Relaxed crystal structures

Ti2TaGe2 (P4/mbm), relaxed in r2SCAN:
{"group": "P4/mbm", "cell": {"a": 6.8, "c": 3.463}, "sites": [["Ti", "4g", 0.1705, 0.6705, 0], ["Ta", "2b", 0, 0, 0.5], ["Ge", "4h", 0.3688, 0.8688, 0.5]]}

HfTaAl6 (P4/mmm), relaxed in r2SCAN:
{"group": "P4/mmm", "cell": {"a": 3.872, "c": 8.702}, "sites": [["Hf", "1a", 0, 0, 0], ["Ta", "1d", 0.5, 0.5, 0.5], ["Al", "1b", 0, 0, 0.5], ["Al", "1c", 0.5, 0.5, 0], ["Al", "4i", 0, 0.5, 0.2552]]}

HfTaAl6 (P4/mmm), relaxed in PBEsol:
{"group": "P4/mmm", "cell": {"a": 3.865, "c": 8.689}, "sites": [["Hf", "1a", 0, 0, 0], ["Ta", "1d", 0.5, 0.5, 0.5], ["Al", "1b", 0, 0, 0.5], ["Al", "1c", 0.5, 0.5, 0], ["Al", "4i", 0, 0.5, 0.2548]]}

TaNi2Ru (P4/mmm), relaxed in r2SCAN:
{"group": "P4/mmm", "cell": {"a": 3.67, "c": 3.826}, "sites": [["Ta", "1a", 0, 0, 0], ["Ni", "2e", 0, 0.5, 0.5], ["Ru", "1c", 0.5, 0.5, 0]]}

TaNi2Ru (Cmcm), relaxed in r2SCAN:
{"group": "Cmcm", "cell": {"a": 5.228, "b": 9.241, "c": 4.264}, "sites": [["Ta", "4c", 0, 0.3332, 0.25], ["Ru", "4c", 0, 0.8373, 0.25], ["Ni", "8g", 0.2441, 0.0774, 0.25]]}

CoTaTe3 (P21/m), relaxed in r2SCAN:
{"group": "P2_1/m", "cell": {"a": 7.778, "b": 3.656, "c": 10.357, "beta": 111.74}, "sites": [["Co", "2e", 0.02, 0.25, 0.4118], ["Ta", "2e", 0.9703, 0.25, 0.7963], ["Te", "2e", 0.2279, 0.25, 0.6739], ["Te", "2e", 0.3003, 0.25, 0.338], ["Te", "2e", 0.7975, 0.25, 0.0033]]}

MoTe2 (P63/mmc), no spin, relaxed in r2SCAN:
{"group": "P6_3/mmc", "cell": {"a": 3.564, "c": 14.736}, "sites": [["Mo", "2c", "1/3", "2/3", 0.25], ["Te", "4f", "1/3", "2/3", 0.6286]]}

HfTaB2 (Amm2), relaxed in r2SCAN:
{"group": "Amm2", "cell": {"a": 3.159, "b": 3.374, "c": 9.007}, "sites": [["Hf", "2a", 0, 0, 0], ["Ta", "2b", 0.5, 0, 0.2884], ["B", "2a", 0, 0, 0.7068], ["B", "2b", 0.5, 0, 0.5961]]}

HfTaB2 (Pmmn), relaxed in r2SCAN:
{"group": "Pmmn", "origin": 2, "cell": {"a": 3.376, "b": 3.165, "c": 8.993}, "sites": [["Hf", "2a", 0.25, 0.25, 0.8905], ["Ta", "2b", 0.25, 0.75, 0.6024], ["B", "2a", 0.25, 0.25, 0.2045], ["B", "2b", 0.25, 0.75, 0.3164]]}
